Relaxed structures: amorphous Hf71Zr20Y9 oxide

A learned potential made each cell by melting and quenching, and DFT then relaxed it at 0 K.

A cell of the glass, with its volume free (Hf24O65Y2Zr7), relaxed in r2SCAN+rVV10:
98
Lattice="10.7573 0 0 0 10.7573 0 0 0 10.7573" pbc="T T T"
Hf 5.559 7.348 0.021
Hf 8.303 4.774 0.146
O 3.529 8.425 0.137
Zr 6.547 0.026 0.424
Hf 10.125 0.382 0.377
O 4.095 5.938 0.407
O 1.652 5.757 0.528
O 4.069 3.385 0.798
O 6.762 5.834 0.782
O 1.631 10.722 0.769
Hf 3.105 1.609 0.941
O 9.763 6.245 1.019
O 9.569 9.253 1.031
O 4.932 0.864 1.104
Hf 0.424 4.284 1.132
O 9.272 3.46 1.549
O 8.306 0.778 1.605
O 1.012 8.056 1.644
Hf 2.885 7.156 1.675
O 1.718 3.066 2.122
O 5.036 7.338 2.131
O 6.531 9.612 2.155
O 10.704 0.804 2.338
Y 5.091 4.921 2.264
Hf 8.446 9.686 2.836
Hf 1.521 10.183 2.785
O 2.996 0.856 2.904
Zr 10.24 7.016 2.94
O 8.36 7.587 2.862
O 3.075 5.672 3.028
O 3.055 8.819 3.044
Hf 9.329 2.081 3.146
O 0.364 5.098 3.145
Hf 5.05 8.859 3.505
O 4.211 3.388 3.634
O 10.474 9.048 3.605
Hf 2.157 4.044 3.813
O 6.455 5.121 3.945
O 8.668 0.497 4.278
O 0.189 2.769 4.396
O 8.607 3.492 4.392
Hf 4.199 1.585 4.488
O 7.292 9.162 4.547
O 5.012 10.524 4.609
O 1.288 0.015 4.784
O 6.3 1.895 4.788
Y 7.369 6.909 4.753
O 9.781 6.545 4.863
O 5.132 7.699 5.102
O 2.552 2.52 5.256
Hf 6.81 3.764 5.367
Hf 10.103 4.549 5.431
Hf 6.944 0.072 5.568
Zr 0.133 9.211 5.591
O 1.665 4.806 5.778
Hf 0.814 1.624 6.023
O 1.452 7.926 5.984
O 8.154 5.165 6.191
O 5.196 4.448 6.507
O 4.339 1.717 6.681
O 9.324 8.557 6.743
O 10.157 2.935 6.866
Hf 3.281 3.703 6.982
O 6.944 7.265 6.954
O 5.819 9.871 7.035
O 3.542 6.466 7.111
O 0.102 10.699 7.059
O 8.155 0.469 7.222
Hf 5.009 7.848 7.157
O 7.17 3.084 7.376
O 10.489 5.54 7.378
Hf 1.634 6.536 7.381
O 1.829 2.289 7.649
Zr 8.739 6.667 7.627
Zr 4.618 0.381 8.142
O 3.578 9.262 8.121
Zr 9.387 9.885 8.29
Hf 6.141 4.584 8.393
O 2.043 4.726 8.427
Zr 0.333 3.439 8.645
Hf 7.914 1.853 8.768
O 4.365 3.724 8.815
O 5.411 6.552 8.91
O 7.889 5.556 9.037
O 1.305 7.624 9.134
O 9.15 7.957 9.239
O 6.124 1.037 9.266
O 9.926 1.873 9.524
O 3.273 0.609 9.706
Hf 2.381 9.523 9.743
O 0.225 9.835 9.694
O 8.39 0.019 9.88
O 7.18 3.361 9.996
O 10.179 4.565 10.031
Hf 3.097 4.505 10.236
O 6.127 9.128 10.183
O 1.576 3.079 10.445
Hf 10.574 7.765 10.629

A cell of the glass, with its volume free (Hf24O66Y4Zr6), relaxed in r2SCAN+rVV10:
100
Lattice="10.7981 0 0 0 10.7981 0 0 0 10.7981" pbc="T T T"
O 9.715 2.859 0.041
Hf 7.446 5.918 0.044
Y 1.872 9.825 0.23
O 3.216 6.433 0.435
O 6.212 0.916 0.576
Hf 9.484 8.659 0.74
O 0.216 7.324 0.873
O 4.47 3.181 0.962
O 7.512 3.963 1.02
O 3.43 0.704 1.147
O 0.99 4.575 1.275
O 5.804 5.995 1.301
O 5.794 9.478 1.635
O 0.11 9.943 1.632
Hf 4.713 7.716 1.714
Y 2.526 2.717 1.791
Hf 9.541 4.447 1.797
Hf 1.706 6.497 1.793
O 2.686 8.569 1.789
O 8.412 6.115 2.146
Hf 5.752 4.088 2.257
Zr 5.178 0.559 2.552
O 8.645 8.737 2.573
O 6.496 2.29 2.882
O 9.474 2.753 2.881
O 3.444 6.743 3.163
O 4.065 4.3 3.391
O 10.632 5.079 3.454
O 0.908 7.483 3.541
Hf 10.393 9.356 3.506
O 5.834 7.629 3.599
O 4.098 9.817 3.598
O 3.968 1.645 3.727
O 1.692 2.878 3.791
Hf 7.813 7.151 3.816
O 6.417 5.179 3.915
Hf 2.661 8.546 4.005
O 6.534 10.616 3.989
Y 7.994 1.364 4.276
O 9.874 0.214 4.386
Hf 10.687 3.23 4.494
Hf 4.563 5.959 4.826
O 9.501 8.038 4.769
O 1.243 9.741 4.761
Hf 3.417 3.1 4.939
Hf 10.59 6.383 5.038
Hf 5.528 9.232 4.993
O 8.563 5.812 5.177
O 8.779 3.137 5.344
O 2.788 5.254 5.44
O 3.893 7.927 5.466
Hf 7.162 4.3 5.67
O 7.128 8.323 5.794
O 5.06 3.917 5.945
O 0.089 4.598 6.008
O 0.203 1.95 6.074
O 6.718 1.999 6.146
Hf 0.231 10.783 6.196
O 6.013 6.04 6.463
O 5.118 10.453 6.553
O 2.442 3.073 6.706
O 0.931 6.922 6.666
O 8.753 0.381 6.796
O 2.217 0.121 7.002
Hf 1.755 4.99 7.199
Hf 6.762 0.541 7.428
O 10.42 9.252 7.351
Y 9.359 2.667 7.456
O 7.507 4.139 7.628
Zr 6.991 7.463 7.612
O 4.979 8.153 8.007
Zr 3.715 9.878 8.012
Zr 5.423 4.179 8.144
O 3.636 5.325 8.2
O 8.944 7.023 8.204
Zr 1.902 1.861 8.27
O 0.501 3.501 8.267
Hf 0.036 7.544 8.406
O 0.019 0.912 8.451
O 4.069 2.566 8.495
O 7.443 9.471 8.452
Hf 9.339 10.396 8.771
O 8.067 1.417 8.911
O 2.494 8.438 9.035
O 5.392 0.07 9.108
O 1.046 5.848 9.066
O 6.086 5.953 9.263
Hf 3.902 6.975 9.372
O 2.891 0.338 9.458
O 6.218 2.995 9.717
O 10.604 9.093 9.823
Hf 0.384 4.168 10.14
Zr 4.468 1.705 10.264
O 1.925 2.711 10.314
O 4.949 8.297 10.533
Hf 6.494 9.708 10.542
O 9.413 5.333 10.603
Hf 7.758 2.162 10.765
O 7.705 7.912 10.768
O 8.501 10.441 10.773

A cell of the glass, with its volume free (Hf24O68Y4Zr7), relaxed in r2SCAN+rVV10:
103
Lattice="10.7879 0 0 0 10.7879 0 0 0 10.7879" pbc="T T T"
Zr 0.791 8.297 0.053
O 8.109 7.55 0.287
Hf 10.686 3.274 0.5
O 2.631 0.773 0.921
O 5.324 1.634 0.855
O 6.027 8.79 0.911
Zr 5.32 3.998 1.079
O 6.862 5.536 1.169
Hf 7.938 9.569 1.183
Hf 4.72 10.369 1.227
Hf 7.594 1.863 1.278
Hf 8.912 5.737 1.264
O 10.362 7.215 1.284
O 3.236 8.99 1.288
O 3.458 3.366 1.432
Y 2.443 5.349 1.352
O 0.216 4.831 1.748
O 0.5 1.955 1.905
O 0.598 9.348 1.936
O 8.829 3.462 2.044
O 8.911 0.5 2.064
O 4.589 5.492 2.449
Hf 2.449 2.011 2.565
O 6.438 10.754 2.6
O 6.369 2.893 2.719
O 8.284 8.652 2.918
O 3.865 0.354 2.965
Zr 2.358 9.444 2.985
Hf 10.267 7.979 3.22
O 9.259 5.946 3.29
O 2.048 4.275 3.374
Hf 10.247 0.936 3.534
O 1.617 7.482 3.485
O 4.833 8.372 3.557
Hf 0.068 4.683 3.849
O 1.546 0.532 3.921
Hf 5.337 1.465 3.912
Hf 5.082 6.481 4.061
Y 7.776 3.842 4.205
Hf 6.609 9.212 4.23
O 10.315 9.761 4.224
O 3.641 2.517 4.311
O 0.252 2.739 4.322
O 6.914 7.271 4.734
O 8.775 1.773 4.809
O 2.791 9.289 5.043
O 5.649 0.011 5.173
O 3.519 6.002 5.209
O 6.188 5.116 5.339
O 10.548 7.419 5.281
O 6.282 2.572 5.443
Hf 2.699 4.045 5.351
O 9.478 4.367 5.515
O 1.079 5.324 5.54
O 8.016 9.821 5.535
Zr 1.962 7.497 5.63
Hf 1.837 10.783 6.054
Hf 9.802 9.184 6.163
O 10.671 0.488 6.262
Zr 10.262 2.544 6.328
Y 7.267 0.801 6.556
O 1.565 2.552 6.555
O 5.693 8.407 6.654
O 0.987 9.07 6.735
Hf 6.806 6.78 6.814
O 3.788 3.584 7.009
Hf 5.71 3.957 6.955
O 8.771 7.481 7.108
Y 10.365 5.809 7.241
O 3.101 7.793 7.427
O 7.7 4.843 7.647
O 5.152 5.764 7.744
O 3.042 10.734 7.663
O 8.966 1.732 7.875
O 10.403 3.8 8.036
O 1.951 5.305 8.006
Hf 4.543 9.307 7.998
O 9.143 9.886 8.043
O 6.521 2.535 8.125
O 6.021 10.734 8.122
Hf 2.025 3.349 8.492
Hf 3.457 6.408 8.842
O 7.004 7.242 8.903
Zr 8.355 3.461 8.958
Hf 8.785 8.173 9.136
O 0.869 1.701 9.197
O 10.502 7.275 9.203
Hf 10.012 0.425 9.305
O 3.617 2.232 9.275
O 4.623 7.963 9.504
Zr 5.643 1.371 9.578
O 0.974 9.992 9.666
Hf 2.505 0.534 9.77
O 4.364 10.483 9.964
O 1.555 3.959 10.416
O 9.306 4.644 10.385
O 9.26 1.95 10.495
O 6.858 3.159 10.523
O 4.571 5.436 10.495
O 2.18 6.904 10.498
O 9.458 9.622 10.561
O 7.187 0.304 10.678
Hf 6.068 7.047 10.682

A cell of the glass, with its volume free (Hf24O65Y2Zr7), relaxed in r2SCAN+rVV10:
98
Lattice="10.8954 0 0 0 10.8954 0 0 0 10.8954" pbc="T T T"
O 2.238 10.685 0.146
O 7.281 2.78 0.193
Hf 5.979 6.349 0.218
Zr 3.453 9.025 0.179
O 1.553 5.01 0.309
O 5.066 10.451 0.275
Hf 8.537 1.333 0.527
Hf 6.844 9.418 0.471
O 1.599 2.298 0.629
O 5.154 4.472 0.557
Hf 3.233 3.658 0.741
O 2.239 7.551 0.67
O 5.288 8.071 1.169
O 7.005 0.328 1.534
O 3.888 2.018 1.643
O 10.433 4.026 1.671
O 6.819 6.132 2.016
O 10.891 7.223 2.043
Hf 4.999 0.467 2.144
Zr 1.895 0.689 2.124
O 7.726 8.918 2.223
O 3.375 9.976 2.222
O 0.417 10.345 2.152
O 2.946 4.971 2.326
Hf 0.92 5.546 2.383
O 9.086 1.401 2.47
Y 6.42 4.035 2.786
Hf 6.338 7.711 3.275
O 6.134 1.724 3.399
O 1.158 2.11 3.437
Hf 0.126 8.757 3.352
Hf 9.87 3.081 3.461
Zr 7.755 10.805 3.473
O 5.744 9.927 3.592
O 8.239 3.995 3.732
O 4.315 7.722 3.814
O 3.58 0.748 4.006
O 4.448 3.795 3.989
O 0.233 4.601 4.118
Zr 3.706 5.75 4.077
O 1.828 6.491 4.051
O 9.561 9.989 4.222
O 5.873 5.833 4.37
Hf 3.665 9.559 4.383
O 1.709 9.292 4.452
O 10.352 7.363 4.78
O 7.465 8.096 4.858
Hf 4.819 2.111 4.959
O 8.035 0.919 5.202
O 10.211 2.308 5.375
Hf 1.366 2.393 5.405
Hf 0.688 5.941 5.718
Hf 9.877 0.28 5.903
O 6.32 3.291 5.936
O 1.006 0.596 6.142
O 3.636 5.41 6.146
Zr 8.904 7.7 6.118
O 5.697 0.711 6.201
Hf 5.808 5.242 6.315
O 3.295 2.433 6.386
O 3.737 9.695 6.427
O 1.324 4.132 6.51
O 1.764 7.383 6.706
O 10.25 9.293 6.774
O 5.181 7.252 6.899
Hf 7.33 1.778 6.986
O 9.928 6.008 6.953
O 7.432 6.205 7.144
Y 1.591 9.607 7.19
O 8.831 0.538 7.632
Hf 4.688 0.082 7.809
Hf 3.415 7.008 7.815
O 8.081 8.672 7.783
Hf 2.911 3.823 7.918
O 4.971 4.49 8.049
O 8.028 3.357 8.125
O 2.873 0.445 8.447
Zr 8.73 5.141 8.436
Hf 6.411 7.77 8.402
O 5.973 1.616 8.566
O 5.599 9.535 8.735
O 2.316 5.627 8.764
O 0.331 10.647 8.798
Hf 9.52 9.641 8.854
O 1.313 2.987 8.978
O 2.469 8.362 9.095
O 10.529 8.056 9.531
Zr 5.932 3.421 9.624
O 4.744 7.062 9.569
Hf 1.458 1.052 9.704
O 3.814 3.073 9.747
O 7.053 5.278 9.682
O 10.28 5.255 9.711
Hf 1.141 6.871 10.048
O 7.303 7.756 10.283
O 10.202 1.804 10.431
O 8.4 10.431 10.392
Hf 0.121 3.643 10.656

A cell of the glass, with its volume free (Hf24O68Y4Zr7), relaxed in r2SCAN+rVV10:
103
Lattice="10.8855 0 0 0 10.8855 0 0 0 10.8855" pbc="T T T"
Hf 9.594 10.66 0.383
Zr 8.774 4.668 0.525
O 6.605 5.491 0.649
O 2.558 2.305 0.691
Hf 6.258 0.391 0.787
O 5.445 2.372 0.83
O 3.441 5.57 1
Y 7.34 7.872 1.023
O 2.514 10.041 1.117
O 0.173 1.343 1.158
O 5.496 9.331 1.242
Hf 5.138 4.305 1.389
O 7.899 10.025 1.397
O 10.664 4.424 1.716
O 0.063 7.35 1.787
O 8.463 3.019 1.865
Hf 2.23 0.864 2.161
O 10.257 10.01 2.214
O 8.464 6.043 2.309
Hf 3.936 9.176 2.453
O 4.152 0.463 2.631
Hf 10.333 2.629 2.635
O 6.783 0.828 2.797
O 5.083 6.966 2.803
O 2.412 7.866 2.812
Hf 3.238 6.073 2.998
O 3.843 4.07 3.086
O 6.478 4.435 3.087
Hf 10.178 5.653 3.27
O 7.492 8.321 3.343
Zr 0.579 8.827 3.344
O 1.353 2.248 3.443
Zr 8.427 10.179 3.414
Hf 7.355 2.69 3.627
O 1.845 10.378 3.683
Hf 6.849 6.429 3.751
O 9.219 1.403 3.878
O 1.606 5.201 4.013
O 9.94 3.885 4.233
Hf 5.426 0.288 4.365
O 10.883 7.111 4.392
O 4.366 9.448 4.402
O 5.523 2.275 4.547
Hf 2.648 3.357 4.571
O 9.874 9.415 4.69
O 8.631 6.246 5.003
O 7.284 10.656 5.01
O 3.521 6.543 5.135
O 3.113 1.57 5.57
O 7.652 3.138 5.573
O 6.165 6.06 5.572
O 1.307 8.48 5.748
Zr 1.561 6.486 5.788
Y 2.699 10.153 5.847
Y 10.124 2.219 5.953
Hf 9.7 7.913 6.017
O 3.955 3.913 6.074
O 1.287 3.598 6.197
O 5.296 0.287 6.424
Zr 7.922 4.986 6.502
O 1 0.618 6.64
Zr 5.527 2.484 6.632
Hf 4.51 5.687 6.692
O 7.933 8.617 6.721
O 10.683 6.187 6.895
Hf 7.291 10.68 7.087
O 9.259 0.521 7.245
Hf 2.229 2.163 7.401
O 9.418 3.895 7.372
O 6.094 4.388 7.509
O 2.402 5.778 7.535
O 6.955 1.698 7.816
O 10.156 8.663 7.923
O 2.281 9.705 8.028
O 4.153 2.24 8.121
O 7.857 6.229 8.071
O 0.341 2.526 8.182
Hf 0.363 4.665 8.226
Hf 0.235 10.395 8.205
O 4.639 6.332 8.603
Hf 8.129 8.173 8.774
O 7.14 9.875 8.871
Y 8.704 2.234 8.977
O 2.192 1.063 9.317
O 2.145 3.768 9.283
Hf 6.371 5.482 9.422
O 10.362 0.782 9.655
O 0.932 6.058 9.718
Hf 3.037 5.803 9.792
O 7.668 3.954 9.853
O 6.641 7.462 9.925
Zr 2.887 9.721 9.955
Hf 4.001 2.214 10.122
O 10.26 3.743 10.087
O 4.672 4.254 10.15
O 0.715 9.492 10.157
O 4.613 0.279 10.326
Hf 0.846 2.324 10.277
O 2.958 7.786 10.272
O 9.231 6.435 10.518
O 9.184 8.838 10.481
O 7.98 1.007 10.745
Hf 0.029 7.563 10.715

A cell of the glass, with its volume free (Hf25O67Y2Zr7), relaxed in r2SCAN+rVV10:
101
Lattice="10.7923 0 0 0 10.7923 0 0 0 10.7923" pbc="T T T"
O 7.447 6.476 0.071
O 5.978 10.126 0.253
O 0.466 3.758 0.414
Hf 7.225 4.533 0.536
Zr 1.474 7.395 0.532
O 4.902 7.784 0.603
O 8.298 2.695 0.734
O 0.041 1.116 0.838
O 8.24 8.864 0.899
Hf 9.774 10.156 0.863
O 2.93 10.349 1.004
O 3.41 2.885 1.147
O 5.963 2.524 1.367
Hf 2.038 4.368 1.378
Hf 8.933 7.043 1.469
O 8.86 5.043 1.701
O 10.724 8.364 1.659
O 7.779 0.425 1.755
Hf 6.581 9.426 2.038
Zr 4.935 6.539 2.246
O 2.517 7.94 2.201
O 0.839 5.882 2.275
O 6.207 4.871 2.462
O 7.041 7.367 2.623
O 5.115 0.234 2.747
O 3.4 5.228 2.704
Hf 7.849 2.214 2.814
O 9.841 2.598 2.823
Hf 3.387 9.844 2.809
Zr 0.586 1.31 2.905
Hf 4.431 2.097 2.872
O 10.117 10.451 2.896
O 1.341 3.436 3.104
O 2.651 1.071 3.221
O 4.971 8.522 3.189
Hf 10.133 4.569 3.267
Hf 0.862 7.788 3.571
O 9.732 6.684 3.701
O 7.482 9.582 3.857
O 6.187 2.463 4.08
O 8.274 3.974 4.104
O 1.876 9.586 4.123
O 8.288 1.155 4.444
Hf 6.402 4.626 4.525
Zr 2.34 4.701 4.501
O 5.082 6.264 4.524
O 3.892 3.23 4.582
Hf 6.583 7.901 4.703
O 2.086 6.711 4.767
O 0.142 0.95 4.944
Zr 9.175 10.133 4.882
O 0.306 4.614 5.109
O 10.579 8.583 5.123
O 7.496 6.154 5.311
O 3.752 0.538 5.726
Hf 1.781 0.065 5.776
Zr 9.374 6.963 5.881
O 8.154 8.495 5.91
Hf 7.202 1.762 6.014
O 5.25 8.623 6.007
Y 3.7 7.064 6.258
O 6.106 3.669 6.439
O 1.961 2.123 6.477
Hf 3.919 2.533 6.542
O 3.045 4.74 6.471
Y 10.733 3.095 6.728
O 8.408 0.143 6.764
O 2.665 8.986 6.75
O 8.521 2.789 7.008
O 5.631 1.119 7.122
O 9.265 5.261 7.145
Hf 4.588 10.107 7.218
O 0.458 10.317 7.22
O 10.112 7.714 7.768
Hf 7.528 4.33 7.982
O 1.475 6.696 8.087
O 6.861 6.123 8.274
Hf 1.227 8.719 8.274
Hf 9.654 0.004 8.354
O 0.738 4.287 8.427
O 4.158 6.382 8.367
Hf 2.629 5.082 8.529
O 3.195 10.66 8.549
O 10.453 1.774 8.597
O 3.689 3.295 8.566
Hf 10.317 5.895 8.778
O 5.233 8.881 8.802
O 6.6 3.211 9.578
O 8.93 4.365 9.583
Hf 5.651 6.976 9.611
O 10.645 9.601 9.744
O 2.398 8.481 9.931
O 8.636 0.515 10.026
O 4.889 1.181 10.023
Hf 4.054 9.967 10.231
Hf 4.621 3.108 10.312
Hf 9.99 2.608 10.393
O 2.408 5.616 10.585
O 10.391 6.715 10.615
Zr 6.841 1.142 10.776
O 5.222 5.094 10.762
